Relaxed structures from a DFT study of Gd on C's site in SiC (P63mc)

They can include metastable forms and reference structures, such as a clean host or a free molecule. Learned potentials proposed many of the starting structures, and made any amorphous part.

A periodic cell (C47GdSi48, charge +2, net moment 1 μB), relaxed in HSE06:
96
Lattice="0 0 10.0772 9.2335 5.3309 0 0 10.6619 0" pbc="T T T"
Si 4.614 2.678 0.023
Si 3.082 5.328 0.022
Si 6.146 5.328 0.019
Si 4.63 7.996 0.016
Si 7.699 8.018 0.018
Si 6.169 10.671 0.023
Si 9.229 10.67 0.023
Gd 0.516 10.375 1.134
C 1.516 2.643 1.899
C 4.602 2.674 1.902
C 3.055 5.325 1.897
C 6.097 5.356 1.905
C 1.549 8.008 1.901
C 4.605 8.01 1.897
C 7.649 8.046 1.905
C 3.082 10.656 1.903
C 6.158 10.692 1.898
C 9.226 10.68 1.903
C 7.706 13.367 1.898
Si 3.068 1.782 2.546
Si 1.522 4.446 2.523
Si 4.582 4.446 2.532
Si 3.088 7.089 2.52
Si 6.131 7.127 2.532
Si 4.645 9.782 2.521
Si 7.68 9.811 2.532
Si 6.148 12.462 2.524
Si 9.228 12.455 2.545
Si 7.591 4.49 2.636
Si 9.143 7.186 2.638
Si 1.87 9.591 2.908
C 4.607 4.442 4.421
C 1.537 4.454 4.411
C 0.008 7.123 4.436
C 3.089 7.101 4.417
C 6.155 7.115 4.426
C 4.636 9.778 4.417
C 7.697 9.792 4.421
C 3.075 12.434 4.437
C 6.15 12.445 4.412
C 7.673 4.446 4.507
C 9.226 7.134 4.508
C 1.601 9.745 4.674
Si 1.549 2.697 5.04
Si 4.621 2.673 5.046
Si 0.002 5.335 5.045
Si 3.078 5.327 5.045
Si 6.121 5.342 5.05
Si 9.23 5.34 5.047
Si 4.622 8.001 5.045
Si 7.674 8.031 5.05
Si 6.166 10.675 5.045
Si 7.678 13.315 5.041
Si 1.568 7.934 5.109
Si 3.154 10.679 5.108
C 1.554 2.715 6.913
C 4.622 2.675 6.938
C 0.001 5.333 6.938
C 3.076 5.333 6.937
C 6.107 5.335 6.924
C 4.617 8.004 6.935
C 7.674 8.048 6.924
C 6.159 10.674 6.937
C 7.666 13.301 6.914
C 9.226 5.342 7.033
C 1.571 7.947 6.958
C 3.144 10.67 6.957
Si 1.682 0.981 7.473
Si 7.536 6.319 7.488
Si 9.231 14.06 7.473
Si 3.098 3.575 7.573
Si 6.15 3.56 7.569
Si 1.544 6.184 7.589
Si 4.588 6.233 7.578
Si 3.095 8.884 7.568
Si 6.136 8.915 7.578
Si 9.232 8.899 7.568
Si 7.694 11.534 7.574
Si 4.658 11.577 7.59
Si 9.193 5.363 8.933
C 1.588 0.924 9.336
C 0 8.84 9.338
C 7.66 6.249 9.406
C 3.08 3.557 9.466
C 6.155 3.565 9.461
C 1.543 6.206 9.476
C 4.615 6.223 9.469
C 3.096 8.883 9.453
C 6.159 8.897 9.469
C 9.232 8.893 9.461
C 4.639 11.568 9.477
C 7.7 11.559 9.466
Si 1.532 2.686 10.075
Si 1.577 7.971 10.051
Si 3.127 10.653 10.051
Si 7.679 13.335 10.076

A periodic cell (C47GdSi48, charge +1), relaxed in HSE06:
96
Lattice="0 0 10.0772 9.2335 5.3309 0 0 10.6619 0" pbc="T T T"
Si 4.617 2.682 0.025
Si 3.082 5.341 0.025
Si 6.161 5.328 0.029
Si 4.627 7.992 0.018
Si 7.694 8.028 0.022
Si 6.165 10.672 0.029
Si 9.228 10.676 0.025
Si 7.679 13.335 0.027
Gd 0.587 10.58 1.169
C 1.517 2.638 1.888
C 4.593 2.667 1.903
C 3.058 5.322 1.897
C 6.123 5.334 1.906
C 1.529 8.007 1.906
C 4.598 7.987 1.898
C 7.627 8.071 1.903
C 3.095 10.64 1.91
C 6.132 10.67 1.902
C 9.226 10.665 1.904
C 7.654 13.268 1.909
Si 3.065 1.772 2.542
Si 1.523 4.429 2.514
Si 4.6 4.444 2.527
Si 3.075 7.085 2.52
Si 6.138 7.104 2.526
Si 4.637 9.758 2.52
Si 7.667 9.816 2.53
Si 6.124 12.427 2.528
Si 9.208 12.441 2.539
Si 7.689 15.081 2.554
Si 9.12 7.219 2.657
Si 1.834 9.586 2.908
C 4.609 4.438 4.419
C 1.54 4.452 4.406
C 0.006 7.118 4.436
C 3.084 7.099 4.42
C 6.158 7.109 4.424
C 4.64 9.768 4.417
C 7.694 9.794 4.422
C 3.072 12.431 4.435
C 6.143 12.437 4.42
C 7.68 4.433 4.479
C 9.223 7.146 4.53
C 1.603 9.74 4.68
Si 1.546 2.7 5.04
Si 4.619 2.67 5.045
Si 0.003 5.334 5.042
Si 3.081 5.325 5.041
Si 6.14 5.327 5.03
Si 9.224 5.334 5.024
Si 4.623 7.994 5.043
Si 6.163 10.671 5.049
Si 7.677 13.319 5.034
Si 1.562 7.933 5.114
Si 7.672 8.035 5.054
Si 3.156 10.67 5.099
C 1.557 2.721 6.908
C 4.622 2.676 6.939
C 0.003 5.334 6.937
C 3.075 5.336 6.936
C 6.112 5.331 6.915
C 4.616 8.001 6.933
C 7.67 8.051 6.927
C 3.149 10.667 6.947
C 6.158 10.673 6.94
C 7.668 13.301 6.917
C 9.224 5.342 7.038
C 1.562 7.951 6.967
Si 1.682 0.979 7.452
Si 7.541 6.318 7.488
Si 9.225 14.072 7.496
Si 3.099 3.578 7.572
Si 6.154 3.56 7.572
Si 1.543 6.189 7.598
Si 4.594 6.23 7.576
Si 3.093 8.883 7.569
Si 6.133 8.915 7.582
Si 9.232 8.9 7.566
Si 7.694 11.535 7.577
Si 4.656 11.577 7.59
Si 9.203 5.38 8.955
C 1.615 0.944 9.293
C 7.658 6.266 9.399
C 9.223 14.201 9.377
C 0 3.568 9.459
C 3.086 3.57 9.463
C 6.16 3.565 9.464
C 1.539 6.226 9.484
C 4.621 6.222 9.466
C 3.097 8.884 9.453
C 6.152 8.901 9.469
C 4.641 11.573 9.476
C 7.699 11.558 9.465
Si 1.542 2.695 10.06
Si 1.558 8.01 10.074
Si 3.13 10.652 10.051

A periodic cell (C47GdSi48, net moment 1 μB), relaxed in HSE06:
96
Lattice="0 0 10.0772 9.2335 5.3309 0 0 10.6619 0" pbc="T T T"
C 6.078 5.359 1.829
C 3.137 10.686 1.834
C 1.541 2.685 1.878
C 3.051 5.31 1.872
C 1.583 7.898 1.885
C 4.664 7.968 1.859
C 7.689 8.018 1.875
C 9.23 10.636 1.877
C 6.175 10.653 1.87
C 7.665 13.243 1.883
C 4.565 13.288 1.854
Gd 0.014 9.773 2.088
Si 3.038 1.768 2.499
Si 1.531 4.433 2.51
Si 4.549 4.41 2.495
Si 0.002 7.022 2.549
Si 3.142 7.048 2.526
Si 6.19 7.1 2.496
Si 9.227 7.114 2.539
Si 4.692 9.751 2.494
Si 7.693 9.765 2.508
Si 6.093 12.407 2.527
Si 6.873 4.026 2.809
Si 2.371 9.342 2.817
C 3.065 1.79 4.401
C 7.683 4.442 4.417
C 1.536 4.469 4.401
C 4.593 4.46 4.403
C 0 7.113 4.431
C 3.087 7.107 4.425
C 6.169 7.12 4.399
C 1.555 9.771 4.417
C 4.638 9.789 4.403
C 7.692 9.8 4.4
C 6.148 12.437 4.428
C 0 1.866 4.464
Si 0.001 0.074 4.989
Si 1.536 2.708 5.036
Si 4.607 2.68 5.029
Si -0.001 5.329 5.043
Si 4.63 8.008 5.028
Si 7.698 8.038 5.035
Si 3.064 5.338 5.051
Si 6.126 5.362 5.05
Si 1.54 7.981 5.078
Si 3.11 10.696 5.053
Si 6.167 10.67 5.05
Si 7.693 13.315 5.077
C 0.001 0.016 6.887
C 1.549 2.702 6.909
C 4.613 2.681 6.917
C -0.001 5.342 6.928
C 3.07 5.346 6.931
C 6.138 5.341 6.912
C 1.538 8.007 6.948
C 4.621 8.012 6.916
C 7.685 8.033 6.908
C 3.095 10.671 6.913
C 6.162 10.677 6.931
C 7.697 13.338 6.948
Si 1.561 0.927 7.495
Si 7.674 6.257 7.494
Si 0.001 3.565 7.551
Si 3.079 3.573 7.558
Si 6.149 3.566 7.553
Si 1.535 6.225 7.565
Si 4.606 6.238 7.551
Si 0.002 8.912 7.565
Si 3.087 8.897 7.552
Si 6.156 8.903 7.558
Si 4.628 11.569 7.551
Si 7.7 11.557 7.565
C 1.599 0.952 9.354
C 0.001 3.564 9.444
C 3.082 3.58 9.442
C 6.15 3.565 9.446
C 4.607 6.234 9.433
C 7.637 6.283 9.353
C 3.086 8.895 9.445
C 6.154 8.912 9.442
C 4.626 11.563 9.432
C 7.701 11.559 9.45
C 1.534 6.226 9.45
C 0.005 8.925 9.474
Si -0.001 0.179 9.883
Si 6.15 5.35 10.04
Si 3.081 10.68 10.04
Si 1.55 2.689 10.071
Si 4.598 2.668 10.064
Si 3.078 5.342 10.07
Si 1.557 7.996 10.059
Si 4.635 8.001 10.064
Si 7.684 8.02 10.07
Si 6.155 10.675 10.069
Si 9.232 10.666 10.071
Si 7.681 13.33 10.059

A periodic cell (C47GdSi48, charge -1), relaxed in HSE06:
96
Lattice="0 0 10.0772 9.2335 5.3309 0 0 10.6619 0" pbc="T T T"
Si 3.082 5.347 0.013
Si 6.149 10.677 0.011
C 6.115 5.358 1.819
C 4.696 7.955 1.839
C 3.103 10.695 1.82
C 4.546 13.282 1.844
C 1.539 2.697 1.876
C 3.068 5.323 1.887
C 1.561 7.898 1.873
C 7.694 8.023 1.873
C 9.229 10.632 1.878
C 6.15 10.654 1.883
C 7.678 13.236 1.873
Gd 0.008 9.772 2.058
Si 3.03 1.763 2.487
Si 1.544 4.447 2.507
Si 4.579 4.395 2.506
Si 0 7.021 2.539
Si 3.15 7.098 2.539
Si 6.201 7.093 2.484
Si 9.231 7.118 2.531
Si 4.643 9.723 2.509
Si 7.678 9.773 2.506
Si 6.083 12.431 2.538
Si 6.854 3.996 2.827
Si 2.391 9.319 2.836
C 3.065 1.786 4.395
C 7.684 4.44 4.428
C 1.536 4.467 4.402
C 4.584 4.457 4.417
C 0 7.112 4.428
C 3.086 7.094 4.442
C 6.169 7.115 4.395
C 1.548 9.772 4.426
C 4.65 9.791 4.419
C 7.693 9.798 4.402
C 6.147 12.425 4.44
C 0 1.861 4.459
Si -0.001 0.067 4.983
Si 1.537 2.704 5.027
Si 4.608 2.676 5.027
Si 0 5.329 5.037
Si 6.125 5.354 5.048
Si 4.628 8.008 5.026
Si 7.697 8.034 5.027
Si 3.11 10.688 5.048
Si 3.064 5.333 5.058
Si 1.544 7.981 5.078
Si 6.17 10.666 5.059
Si 7.691 13.314 5.077
C 0.001 0.02 6.884
C 1.55 2.706 6.902
C 4.614 2.68 6.918
C 0 5.343 6.926
C 3.07 5.344 6.94
C 6.138 5.341 6.912
C 4.622 8.011 6.918
C 7.686 8.036 6.902
C 3.097 10.673 6.911
C 6.167 10.677 6.94
C 1.537 8.005 6.951
C 7.699 13.337 6.951
Si 1.563 0.93 7.485
Si 0.002 3.566 7.548
Si 7.674 6.26 7.486
Si 3.08 3.573 7.561
Si 6.15 3.566 7.554
Si 1.536 6.224 7.569
Si 4.606 6.237 7.553
Si 0.002 8.916 7.565
Si 3.087 8.898 7.553
Si 6.157 8.904 7.559
Si 4.63 11.568 7.553
Si 7.701 11.556 7.57
C 1.603 0.963 9.338
C 7.632 6.293 9.34
C 0.001 3.568 9.441
C 3.082 3.586 9.443
C 6.152 3.564 9.445
C 4.609 6.232 9.432
C 3.085 8.896 9.445
C 6.156 8.917 9.439
C 4.625 11.563 9.43
C 1.535 6.226 9.451
C 0.004 8.932 9.469
C 7.699 11.557 9.453
Si 0.001 0.197 9.855
Si 6.156 5.351 10.042
Si 3.076 10.685 10.042
Si 1.552 2.694 10.071
Si 4.595 2.667 10.067
Si 1.554 7.996 10.064
Si 4.641 8 10.065
Si 7.683 8.025 10.07
Si 9.232 10.669 10.076
Si 7.683 13.327 10.062

A periodic cell (C47GdSi48, charge +1), relaxed in HSE06:
96
Lattice="0 0 10.0772 9.2335 5.3309 0 0 10.6619 0" pbc="T T T"
C 1.543 7.912 1.837
C 7.62 8.047 1.837
C 1.58 2.722 1.895
C 4.629 2.674 1.871
C 3.09 5.302 1.863
C 6.119 5.324 1.864
C 4.651 7.964 1.858
C 3.151 10.668 1.896
C 6.137 10.69 1.863
C 9.224 10.708 1.858
C 7.669 13.298 1.864
Gd 0.751 0.433 2.229
Si 3.148 1.817 2.548
Si 4.606 4.434 2.508
Si 7.616 4.397 2.468
Si 1.54 4.513 2.526
Si 3.128 7.033 2.496
Si 6.162 7.085 2.501
Si 4.682 9.741 2.526
Si 7.655 9.856 2.496
Si 6.141 12.436 2.509
Si 9.216 12.457 2.502
Si 9.164 8.043 2.816
Si 2.319 9.244 2.82
C 3.067 1.771 4.43
C 1.534 4.447 4.425
C 4.599 4.429 4.399
C 7.654 4.42 4.403
C 3.071 7.078 4.403
C 6.148 7.094 4.398
C 9.226 7.122 4.423
C 1.548 9.76 4.423
C 4.618 9.768 4.425
C 7.665 9.782 4.402
C 6.134 12.431 4.399
C 9.217 12.439 4.399
Si 4.617 2.666 5.043
Si 3.076 5.314 5.049
Si 6.13 5.315 5.02
Si 9.181 5.301 5.036
Si 4.606 7.981 5.03
Si 6.14 10.67 5.049
Si 9.214 10.66 5.031
Si 7.668 13.313 5.021
Si 1.55 2.677 5.084
Si 1.525 7.948 5.059
Si 7.646 8.009 5.058
Si 3.094 10.666 5.085
C 4.599 2.656 6.924
C 3.062 5.312 6.927
C 6.125 5.317 6.9
C 9.214 5.32 6.913
C 1.531 7.975 6.92
C 4.598 7.984 6.916
C 7.672 8.001 6.92
C 6.131 10.659 6.927
C 9.213 10.653 6.916
C 7.667 13.308 6.9
C 1.524 2.652 6.955
C 3.059 10.655 6.955
Si 6.14 3.545 7.543
Si 4.595 6.207 7.547
Si 7.645 6.219 7.51
Si 7.673 11.538 7.547
Si 9.209 14.174 7.51
Si 1.515 0.874 7.576
Si 3.069 3.544 7.565
Si 1.524 6.196 7.551
Si 3.066 8.868 7.557
Si 6.127 8.884 7.551
Si 9.213 8.884 7.557
Si 4.604 11.548 7.565
C 6.138 3.544 9.438
C 1.522 6.2 9.434
C 4.584 6.204 9.432
C 7.613 6.23 9.382
C 6.13 8.881 9.434
C 7.665 11.531 9.433
C 9.201 14.142 9.381
C 1.483 0.857 9.502
C 3.059 3.534 9.452
C 3.064 8.869 9.451
C 9.212 8.882 9.451
C 4.59 11.545 9.452
Si 9.077 5.242 9.903
Si 1.522 7.974 10.045
Si 7.666 7.995 10.045
Si 1.512 2.672 10.067
Si 4.601 2.658 10.064
Si 3.056 5.317 10.06
Si 6.11 5.322 10.056
Si 4.611 7.972 10.062
Si 3.07 10.635 10.068
Si 6.132 10.652 10.061
Si 9.21 10.67 10.062
Si 7.663 13.293 10.056

A periodic cell (C47GdSi48, charge +3), relaxed in HSE06:
96
Lattice="0 0 10.0772 9.2335 5.3309 0 0 10.6619 0" pbc="T T T"
Si 1.549 2.692 0.018
Si 0.015 5.339 0.021
Si 3.066 5.344 0.012
Si 1.566 8.009 0.014
Si 4.629 8.007 0.02
Si 7.72 8.015 0.004
Si 6.162 10.648 0.011
Si 3.102 10.657 0.019
Si 4.607 13.319 0.01
Gd 8.584 5.045 1.316
C 1.599 2.716 1.903
C 0.008 5.343 1.902
C 6.134 5.322 1.886
C 3.062 5.368 1.889
C 1.539 8.021 1.906
C 4.637 7.993 1.901
C 7.731 7.953 1.902
C 6.182 10.619 1.888
C 3.14 10.681 1.903
C 4.626 13.324 1.89
C 7.691 13.322 1.887
Si 4.536 4.443 2.519
Si 1.551 4.481 2.531
Si 0.013 7.113 2.549
Si 3.09 7.127 2.531
Si 4.65 9.762 2.53
Si 7.723 9.76 2.528
Si 3.103 12.448 2.535
Si 6.127 12.363 2.517
Si 6.164 7.11 2.551
Si 1.665 9.796 2.626
Si 0.115 1.892 2.654
Si 6.946 14.667 2.954
C 1.554 4.462 4.419
C 4.62 4.451 4.418
C 0.015 7.119 4.436
C 3.098 7.117 4.418
C 6.174 7.114 4.436
C 4.641 9.776 4.418
C 7.713 9.783 4.415
C 3.094 12.447 4.427
C 6.169 12.437 4.418
C 0.03 1.815 4.517
C 1.582 9.778 4.502
C 7.69 4.441 4.55
Si 0.017 5.333 5.048
Si 3.081 5.35 5.05
Si 1.571 7.987 5.049
Si 4.627 8.01 5.048
Si 0.039 10.682 5.033
Si 6.175 10.653 5.048
Si 4.628 13.331 5.05
Si 1.583 2.708 5.059
Si 6.116 5.369 5.101
Si 7.702 8.03 5.052
Si 3.131 10.675 5.052
Si 7.712 13.273 5.103
C 1.576 2.721 6.93
C 0.014 5.333 6.937
C 3.086 5.344 6.936
C 1.575 7.977 6.927
C 4.625 8.009 6.937
C 7.696 8.038 6.927
C 3.142 10.665 6.926
C 6.173 10.663 6.936
C 4.631 13.334 6.935
C 0.02 0.01 7.048
C 6.12 5.336 6.952
C 7.684 13.295 6.955
Si 1.714 0.99 7.489
Si 7.583 6.303 7.488
Si 0.018 8.746 7.497
Si 0.018 3.569 7.573
Si 3.114 3.587 7.579
Si 1.552 6.207 7.576
Si 4.59 6.247 7.574
Si 3.099 8.892 7.574
Si 6.152 8.902 7.576
Si 7.706 11.514 7.578
Si 4.662 11.562 7.577
Si 6.152 14.213 7.565
Si 0.069 10.7 8.972
C 1.593 0.922 9.416
C 7.682 6.227 9.387
C 0.003 8.881 9.406
C 0.016 3.56 9.465
C 3.089 3.568 9.467
C 6.15 3.551 9.453
C 1.539 6.238 9.467
C 4.6 6.239 9.462
C 3.089 8.895 9.466
C 6.172 8.876 9.467
C 4.634 11.55 9.467
C 7.704 11.534 9.466
Si 6.09 5.318 10.031
Si 7.66 13.291 10.042

A periodic cell (C47GdSi48, charge +5), relaxed in DD-RSH-CAM:
96
Lattice="0 0 10.0772 9.2335 5.3309 0 0 10.6619 0" pbc="T T T"
Si 1.548 2.691 0.008
Si 0.013 5.336 0.013
Si 4.628 8.005 0.012
Si 3.104 10.658 0.008
Gd 8.547 4.937 1.333
C 1.613 2.712 1.901
C 4.645 2.682 1.893
C 6.119 5.292 1.905
C 0.002 5.352 1.898
C 3.02 5.405 1.874
C 7.769 7.868 1.9
C 4.636 7.988 1.897
C 1.465 8.125 1.901
C 6.189 10.572 1.873
C 3.154 10.704 1.901
C 7.642 13.314 1.905
Si 3.121 1.803 2.549
Si 1.538 4.489 2.533
Si 4.479 4.474 2.486
Si 3.071 7.17 2.533
Si 4.656 9.749 2.533
Si 7.746 9.734 2.533
Si 6.114 12.303 2.486
Si 6.16 7.089 2.564
Si 9.219 12.452 2.565
Si 0.167 1.89 2.681
Si 1.721 9.861 2.681
Si 6.828 3.941 3.021
C 3.104 1.792 4.433
C 4.671 4.442 4.383
C 1.571 4.464 4.415
C 0.025 7.12 4.441
C 3.102 7.131 4.412
C 6.178 7.123 4.441
C 4.651 9.79 4.415
C 7.727 9.782 4.412
C 6.183 12.486 4.383
C 0.041 1.811 4.52
C 7.696 4.443 4.522
C 1.589 9.792 4.52
Si 3.093 5.362 5.038
Si 6.191 10.659 5.037
Si 0.042 0.024 5.053
Si 1.597 2.713 5.072
Si 4.629 2.672 5.054
Si 0.031 5.332 5.055
Si 6.134 5.394 5.11
Si 1.575 7.989 5.06
Si 4.634 8.022 5.055
Si 7.706 8.031 5.06
Si 3.148 10.689 5.071
Si 7.738 13.276 5.11
C 1.579 2.722 6.935
C 4.634 2.675 6.93
C 0.02 5.332 6.937
C 3.097 5.345 6.922
C 1.575 7.984 6.933
C 4.628 8.012 6.937
C 7.703 8.033 6.933
C 3.147 10.668 6.934
C 6.177 10.671 6.922
C 0.018 0.01 7.049
C 6.124 5.335 6.952
C 7.683 13.297 6.952
Si 1.718 0.991 7.492
Si 7.581 6.3 7.498
Si 0.013 8.745 7.498
Si 0.022 3.57 7.575
Si 3.117 3.588 7.575
Si 6.151 3.55 7.557
Si 1.555 6.21 7.569
Si 4.592 6.251 7.569
Si 3.103 8.895 7.575
Si 6.156 8.902 7.568
Si 7.71 11.512 7.569
Si 4.667 11.566 7.574
Si 0.066 0.038 8.971
C 1.586 0.916 9.425
C 6.142 3.546 9.444
C 7.681 6.204 9.415
C 9.214 14.211 9.416
C 0.016 3.556 9.468
C 3.086 3.571 9.467
C 1.531 6.248 9.464
C 4.595 6.238 9.459
C 3.088 8.898 9.468
C 6.176 8.863 9.464
C 4.636 11.549 9.467
C 7.7 11.522 9.459
Si 6.071 5.305 10.023
Si 7.629 13.267 10.024
Si 4.605 2.658 10.073
Si 3.053 5.352 10.069
Si 1.556 8.024 10.074
Si 7.727 7.998 10.074
Si 6.162 10.629 10.069

A periodic cell (C47GdSi48, charge +4, net moment 1 μB), relaxed in DD-RSH-CAM:
96
Lattice="0 0 10.0772 9.2335 5.3309 0 0 10.6619 0" pbc="T T T"
Si 1.549 2.691 0.01
Si 4.604 2.658 0.006
Si 0.013 5.338 0.018
Si 3.06 5.349 0.008
Si 4.63 8.005 0.017
Si 6.163 10.637 0.007
Si 3.105 10.658 0.01
Gd 8.594 4.961 1.269
C 1.606 2.712 1.902
C 4.629 2.673 1.887
C 6.138 5.317 1.882
C 0.01 5.352 1.901
C 3.043 5.392 1.886
C 7.771 7.884 1.899
C 4.64 7.995 1.9
C 1.48 8.12 1.901
C 6.189 10.6 1.885
C 3.15 10.698 1.902
C 7.673 13.319 1.882
Si 3.12 1.802 2.542
Si 1.549 4.49 2.536
Si 4.529 4.457 2.514
Si 3.081 7.159 2.535
Si 7.741 9.749 2.535
Si 4.663 9.759 2.536
Si 6.124 12.356 2.514
Si 6.167 7.095 2.556
Si 9.228 12.455 2.557
Si 0.16 1.893 2.682
Si 1.721 9.852 2.684
Si 6.947 4.01 2.961
C 3.096 1.788 4.429
C 1.554 4.461 4.419
C 4.62 4.454 4.412
C 0.012 7.12 4.438
C 3.091 7.125 4.416
C 6.173 7.112 4.437
C 4.641 9.777 4.419
C 7.717 9.776 4.416
C 6.167 12.435 4.413
C 0.035 1.806 4.519
C 1.582 9.789 4.52
C 7.686 4.437 4.559
Si 4.63 2.673 5.05
Si 3.079 5.353 5.049
Si 6.176 10.652 5.049
Si 0.031 0.018 5.055
Si 1.591 2.71 5.067
Si 0.018 5.332 5.051
Si 6.111 5.369 5.104
Si 1.566 7.984 5.056
Si 4.627 8.011 5.051
Si 7.698 8.026 5.056
Si 3.143 10.685 5.067
Si 7.705 13.269 5.104
C 1.576 2.721 6.933
C 4.63 2.672 6.934
C 0.014 5.331 6.938
C 3.084 5.347 6.936
C 1.573 7.98 6.929
C 4.625 8.008 6.938
C 7.698 8.033 6.929
C 3.145 10.665 6.933
C 6.173 10.659 6.936
C 0.017 0.009 7.042
C 6.114 5.334 6.952
C 7.677 13.289 6.953
Si 1.72 0.992 7.49
Si 7.574 6.299 7.487
Si 0.009 8.74 7.488
Si 6.149 3.549 7.559
Si 0.018 3.569 7.573
Si 3.114 3.589 7.578
Si 1.55 6.209 7.576
Si 4.587 6.248 7.574
Si 3.1 8.892 7.573
Si 6.152 8.899 7.575
Si 7.705 11.51 7.574
Si 4.666 11.564 7.578
Si 0.068 0.039 8.95
C 1.588 0.917 9.419
C 6.145 3.547 9.446
C 7.684 6.216 9.389
C 9.225 14.207 9.389
C 0.017 3.56 9.466
C 3.086 3.571 9.469
C 1.533 6.246 9.471
C 4.597 6.239 9.463
C 3.091 8.897 9.466
C 6.176 8.866 9.47
C 4.636 11.549 9.469
C 7.702 11.523 9.463
Si 6.082 5.312 10.022
Si 7.642 13.273 10.022
Si 1.56 8.023 10.073
Si 7.728 8.001 10.072

A periodic cell (C47GdSi48, charge +3), relaxed in DD-RSH-CAM:
96
Lattice="0 0 10.0772 9.2335 5.3309 0 0 10.6619 0" pbc="T T T"
Si 1.54 2.684 0.016
Si 4.606 2.659 0.016
Si 0.009 5.338 0.023
Si 3.065 5.342 0.021
Si 4.627 8.001 0.022
Si 6.158 10.645 0.021
Si 3.093 10.654 0.016
Gd 8.733 15.703 1.099
C 1.599 2.706 1.91
C 4.637 2.677 1.897
C 6.16 5.316 1.901
C 0.019 5.35 1.905
C 3.068 5.377 1.898
C 7.771 7.891 1.895
C 4.643 8.004 1.904
C 1.486 8.116 1.897
C 6.188 10.628 1.897
C 3.14 10.694 1.911
C 7.684 13.337 1.9
Si 3.123 1.804 2.542
Si 1.558 4.484 2.539
Si 4.59 4.453 2.523
Si 3.086 7.154 2.531
Si 4.662 9.769 2.539
Si 7.739 9.755 2.531
Si 6.151 12.41 2.523
Si 6.172 7.092 2.552
Si 9.228 12.461 2.553
Si 0.151 1.853 2.687
Si 1.68 9.865 2.691
Si 7.381 14.922 2.905
C 3.086 1.782 4.433
C 4.602 4.444 4.417
C 1.542 4.456 4.424
C 3.084 7.117 4.413
C 6.165 7.098 4.439
C 4.63 9.769 4.424
C 7.706 9.774 4.413
C 6.15 12.425 4.417
C 9.23 12.451 4.44
C 0.021 1.795 4.524
C 1.565 9.783 4.527
C 7.639 4.41 4.672
Si 4.622 2.668 5.05
Si 3.074 5.342 5.047
Si 1.558 7.977 5.049
Si 7.688 8.022 5.049
Si 6.163 10.653 5.046
Si 0.005 0.003 5.073
Si 1.578 2.701 5.066
Si 0.006 5.331 5.051
Si 6.084 5.342 5.108
Si 4.62 8.001 5.051
Si 3.128 10.678 5.067
Si 7.668 13.259 5.108
C 1.568 2.716 6.934
C 4.622 2.668 6.938
C 0.005 5.328 6.941
C 3.079 5.34 6.939
C 1.574 7.967 6.918
C 4.617 8.002 6.941
C 7.687 8.04 6.917
C 3.136 10.662 6.934
C 6.165 10.658 6.939
C 0.009 0.005 7.029
C 6.091 5.332 6.955
C 7.663 13.27 6.955
Si 1.714 0.989 7.494
Si 7.546 6.307 7.47
Si 0.003 8.712 7.47
Si 6.144 3.547 7.566
Si 0.01 3.565 7.572
Si 3.108 3.584 7.583
Si 1.546 6.2 7.577
Si 4.58 6.242 7.589
Si 3.092 8.887 7.572
Si 6.143 8.9 7.576
Si 7.696 11.507 7.589
Si 4.658 11.56 7.583
Si 0.043 0.025 8.899
C 7.653 6.242 9.332
C 9.232 14.168 9.332
C 1.57 0.907 9.418
C 6.141 3.545 9.45
C 0.012 3.56 9.465
C 3.081 3.563 9.475
C 1.537 6.234 9.473
C 4.597 6.232 9.477
C 3.089 8.892 9.465
C 6.167 8.876 9.472
C 4.626 11.548 9.475
C 7.696 11.527 9.478
Si 6.1 5.312 10.044
Si 7.65 13.289 10.044
Si 1.555 8.013 10.064
Si 7.717 8.002 10.063

A periodic cell (C47GdSi48, charge +2, net moment 1 μB), relaxed in DD-RSH-CAM:
96
Lattice="0 0 10.0772 9.2335 5.3309 0 0 10.6619 0" pbc="T T T"
Si 4.614 2.678 0.023
Si 3.082 5.328 0.023
Si 6.146 5.328 0.018
Si 4.631 7.996 0.016
Si 7.699 8.019 0.017
Si 6.168 10.671 0.023
Si 9.229 10.67 0.023
Gd 0.515 10.376 1.141
C 1.517 2.643 1.899
C 4.602 2.674 1.902
C 3.054 5.325 1.896
C 6.095 5.356 1.905
C 1.549 8.005 1.901
C 4.605 8.01 1.897
C 7.647 8.047 1.904
C 3.085 10.658 1.903
C 6.158 10.692 1.899
C 9.226 10.68 1.903
C 7.706 13.366 1.898
Si 3.068 1.783 2.547
Si 1.522 4.446 2.523
Si 4.581 4.446 2.532
Si 3.089 7.088 2.52
Si 6.131 7.127 2.532
Si 4.646 9.781 2.52
Si 7.679 9.812 2.532
Si 6.147 12.462 2.524
Si 9.227 12.454 2.546
Si 7.586 4.488 2.638
Si 9.142 7.192 2.639
Si 1.881 9.585 2.91
C 4.607 4.442 4.421
C 1.537 4.454 4.411
C 0.008 7.123 4.437
C 3.089 7.1 4.417
C 6.155 7.115 4.426
C 4.636 9.777 4.416
C 7.697 9.792 4.42
C 3.075 12.435 4.437
C 6.15 12.445 4.412
C 7.671 4.445 4.508
C 9.226 7.135 4.509
C 1.601 9.745 4.675
Si 1.549 2.698 5.041
Si 4.621 2.673 5.046
Si 0.002 5.335 5.045
Si 3.078 5.327 5.045
Si 9.23 5.34 5.044
Si 4.622 8.001 5.045
Si 6.166 10.674 5.045
Si 7.677 13.314 5.041
Si 6.121 5.342 5.05
Si 1.569 7.933 5.109
Si 7.674 8.032 5.051
Si 3.155 10.679 5.108
C 1.554 2.716 6.912
C 4.622 2.675 6.938
C 0.001 5.333 6.938
C 3.075 5.333 6.937
C 6.106 5.335 6.924
C 4.616 8.004 6.934
C 7.673 8.049 6.924
C 6.158 10.674 6.937
C 7.665 13.301 6.914
C 9.226 5.342 7.032
C 1.571 7.947 6.957
C 3.144 10.671 6.956
Si 1.683 0.982 7.473
Si 7.535 6.319 7.489
Si 9.231 14.059 7.473
Si 3.099 3.575 7.574
Si 6.15 3.56 7.569
Si 1.544 6.184 7.589
Si 4.587 6.234 7.579
Si 3.094 8.884 7.567
Si 6.136 8.916 7.578
Si 9.232 8.899 7.568
Si 7.694 11.534 7.574
Si 4.658 11.577 7.59
Si 9.193 5.363 8.931
C 1.589 0.926 9.334
C 0 8.839 9.336
C 7.66 6.249 9.406
C 3.081 3.558 9.466
C 6.155 3.564 9.461
C 1.543 6.205 9.476
C 4.615 6.224 9.47
C 3.097 8.883 9.452
C 6.159 8.898 9.469
C 9.232 8.894 9.461
C 4.64 11.568 9.477
C 7.7 11.559 9.466
Si 1.577 7.972 10.049
Si 3.127 10.653 10.049
Si 1.532 2.687 10.074
Si 7.678 13.335 10.075
